Relaxed structures: Sc5C

Films of Sc5C with (11-20) faces were cut to different thicknesses. Each has the bulk's composition, and bare surfaces. The in-plane lattice was held at the bulk's, and all atoms relaxed.

The (11-20) surface of Sc5C (R-3m), 4.9 Å film, relaxed in r2SCAN:
18
Lattice="13.7727 -0.0116 0 -0.7911 5.6795 0 0 0 16.2566" pbc="T T F"
Sc 5.457 1.587 6.528
Sc 7.525 4.081 6.528
C 6.886 -0.006 6.595
Sc 10.96 0.553 6.667
Sc -0.396 2.84 6.658
Sc 2.021 5.115 6.667
Sc 0 0 8.128
Sc 8.01 1.106 8.128
Sc 2.377 2.204 8.128
C 6.491 2.834 8.128
Sc 10.605 3.464 8.128
Sc 4.971 4.562 8.128
Sc 10.96 0.553 9.589
Sc -0.396 2.84 9.599
Sc 2.021 5.115 9.589
C 6.886 -0.006 9.661
Sc 5.457 1.587 9.729
Sc 7.525 4.081 9.729

The (11-20) surface of Sc5C (R-3m), 4.9 Å film, relaxed in PBEsol:
18
Lattice="13.6301 0.0001 0 -0.7782 5.5869 0 0 0 16.2566" pbc="T T F"
C 6.815 0 6.599
Sc 5.378 1.584 6.556
Sc 7.474 4.002 6.556
Sc 10.854 0.589 6.678
Sc -0.389 2.793 6.665
Sc 1.998 4.998 6.678
Sc 0 0 8.128
Sc 7.939 1.085 8.128
Sc 2.344 2.161 8.128
C 6.426 2.793 8.128
Sc 10.508 3.426 8.128
Sc 4.912 4.502 8.128
Sc 10.854 0.589 9.579
Sc -0.389 2.793 9.591
Sc 1.998 4.998 9.579
C 6.815 0 9.657
Sc 5.378 1.584 9.701
Sc 7.474 4.002 9.701

The (11-20) surface of Sc5C (R-3m), 6.5 Å film, relaxed in r2SCAN:
24
Lattice="13.7727 -0.0116 0 -0.7911 5.6795 0 0 0 17.8849" pbc="T T F"
Sc 5.466 1.569 6.499
Sc -0.396 2.84 6.529
Sc 7.515 4.099 6.499
Sc 11.117 0.435 6.628
Sc 1.864 5.233 6.628
C 6.886 -0.006 6.703
C 6.491 2.834 7.939
Sc 8.018 1.131 8.147
Sc 4.963 4.537 8.147
Sc 0 0 8.248
Sc 2.368 2.253 8.209
Sc 10.613 3.415 8.209
Sc -0.396 2.84 9.637
Sc 11.009 0.575 9.676
Sc 5.359 1.697 9.738
Sc 7.623 3.971 9.738
Sc 1.973 5.093 9.676
C 6.886 -0.006 9.946
C 6.491 2.834 11.182
Sc 2.26 2.394 11.257
Sc 10.722 3.274 11.257
Sc 0 0 11.356
Sc 7.911 1.259 11.386
Sc 5.071 4.409 11.386

The (11-20) surface of Sc5C (R-3m), 6.5 Å film, relaxed in PBEsol:
24
Lattice="13.6301 0.0001 0 -0.7782 5.5869 0 0 0 17.8849" pbc="T T F"
Sc 5.392 1.566 6.536
Sc 7.46 4.021 6.536
Sc -0.389 2.793 6.576
C 6.815 0 6.7
Sc 10.999 0.468 6.662
Sc 1.853 5.119 6.662
C 6.426 2.793 7.966
Sc 7.947 1.107 8.163
Sc 2.333 2.229 8.211
Sc 10.519 3.358 8.211
Sc 4.905 4.48 8.163
Sc 0 0 8.258
Sc -0.389 2.793 9.627
Sc 10.908 0.564 9.674
Sc 5.294 1.686 9.722
Sc 7.558 3.901 9.722
Sc 1.944 5.023 9.674
C 6.815 0 9.919
Sc 2.243 2.325 11.223
C 6.426 2.793 11.185
Sc 10.609 3.261 11.223
Sc 0 0 11.309
Sc 7.849 1.228 11.349
Sc 5.003 4.359 11.349

The (11-20) surface of Sc5C (R-3m), 8.1 Å film, relaxed in r2SCAN:
30
Lattice="13.7727 -0.0116 0 -0.7911 5.6795 0 0 0 19.5132" pbc="T T F"
Sc 5.447 1.586 6.492
Sc 7.534 4.082 6.492
C 6.886 -0.006 6.581
Sc -0.396 2.84 6.6
Sc 11.05 0.5 6.671
Sc 1.932 5.168 6.671
C 6.491 2.834 7.976
Sc 7.995 1.104 8.086
Sc 4.987 4.564 8.086
Sc 0 0 8.163
Sc 2.374 2.22 8.178
Sc 10.608 3.448 8.178
C 6.886 -0.006 9.757
Sc 10.966 0.587 9.757
Sc 5.399 1.71 9.757
Sc -0.396 2.84 9.757
Sc 7.583 3.958 9.757
Sc 2.016 5.081 9.757
Sc 2.374 2.22 11.335
Sc 10.608 3.448 11.335
Sc 0 0 11.351
Sc 7.995 1.104 11.428
Sc 4.987 4.564 11.428
C 6.491 2.834 11.538
Sc 11.05 0.5 12.842
Sc 1.932 5.168 12.842
C 6.886 -0.006 12.932
Sc -0.396 2.84 12.913
Sc 5.447 1.586 13.021
Sc 7.534 4.082 13.021

The (11-20) surface of Sc5C (R-3m), 8.1 Å film, relaxed in PBEsol:
30
Lattice="13.6301 0.0001 0 -0.7782 5.5869 0 0 0 19.5132" pbc="T T F"
Sc 5.374 1.578 6.535
Sc 7.478 4.009 6.535
C 6.815 0 6.606
Sc 10.943 0.53 6.719
Sc -0.389 2.793 6.651
Sc 1.909 5.057 6.719
C 6.426 2.793 7.997
Sc 7.924 1.088 8.114
Sc 4.928 4.499 8.114
Sc 0 0 8.204
Sc 2.33 2.199 8.206
Sc 10.522 3.388 8.206
C 6.815 0 9.757
Sc 10.868 0.571 9.757
Sc 5.332 1.698 9.757
Sc -0.389 2.793 9.757
Sc 7.52 3.889 9.757
Sc 1.984 5.016 9.757
Sc 0 0 11.309
Sc 2.33 2.199 11.307
Sc 10.522 3.388 11.307
Sc 7.924 1.088 11.4
Sc 4.928 4.499 11.4
C 6.426 2.793 11.517
Sc 10.943 0.53 12.794
Sc 1.909 5.057 12.794
C 6.815 0 12.908
Sc -0.389 2.793 12.862
Sc 5.374 1.578 12.978
Sc 7.478 4.009 12.978

The (11-20) surface of Sc5C (R-3m), 9.8 Å film, relaxed in r2SCAN:
36
Lattice="13.7727 -0.0116 0 -0.7911 5.6795 0 0 0 21.1415" pbc="T T F"
Sc 5.445 1.576 6.48
Sc 7.536 4.092 6.48
C 6.886 -0.006 6.594
Sc -0.396 2.84 6.607
Sc 11.1 0.464 6.671
Sc 1.881 5.204 6.671
C 6.491 2.834 7.922
Sc 8.005 1.112 8.082
Sc 4.976 4.556 8.082
Sc 0 0 8.237
Sc 2.367 2.237 8.224
Sc 10.615 3.431 8.224
Sc 10.97 0.578 9.715
Sc 5.409 1.715 9.722
Sc -0.396 2.84 9.684
Sc 7.572 3.953 9.722
Sc 2.011 5.09 9.715
C 6.886 -0.006 9.79
Sc 7.968 1.114 11.42
Sc 2.407 2.25 11.427
C 6.491 2.834 11.352
Sc 10.575 3.418 11.427
Sc 5.014 4.554 11.42
Sc 0 0 11.458
Sc 11.01 0.591 12.918
Sc -0.396 2.84 12.904
Sc 1.971 5.077 12.918
Sc 5.372 1.716 13.059
Sc 7.61 3.952 13.059
C 6.886 -0.006 13.219
Sc 0 0 14.535
Sc 2.277 2.364 14.471
C 6.491 2.834 14.548
Sc 10.705 3.304 14.471
Sc 7.932 1.252 14.662
Sc 5.05 4.416 14.662

The (11-20) surface of Sc5C (R-3m), 9.8 Å film, relaxed in PBEsol:
36
Lattice="13.6301 0.0001 0 -0.7782 5.5869 0 0 0 21.1415" pbc="T T F"
Sc 5.375 1.57 6.527
Sc 7.477 4.017 6.527
C 6.815 0 6.625
Sc 10.969 0.539 6.749
Sc -0.389 2.793 6.66
Sc 1.883 5.048 6.749
C 6.426 2.793 7.958
Sc 7.93 1.096 8.122
Sc 4.922 4.491 8.122
Sc 0 0 8.271
Sc 2.327 2.194 8.253
Sc 10.525 3.393 8.253
Sc 5.341 1.696 9.731
Sc -0.389 2.793 9.71
Sc 7.511 3.89 9.731
C 6.815 0 9.79
Sc 10.874 0.572 9.753
Sc 1.977 5.015 9.753
Sc 0 0 11.432
Sc 7.9 1.097 11.411
Sc 2.367 2.221 11.389
C 6.426 2.793 11.351
Sc 10.485 3.366 11.389
Sc 4.952 4.49 11.411
Sc 10.914 0.6 12.888
Sc -0.389 2.793 12.87
Sc 1.938 4.987 12.888
Sc 5.311 1.697 13.02
Sc 7.541 3.89 13.02
C 6.815 0 13.184
Sc 2.272 2.255 14.393
Sc 10.58 3.332 14.393
Sc 0 0 14.481
C 6.426 2.793 14.516
Sc 7.866 1.224 14.615
Sc 4.986 4.363 14.615
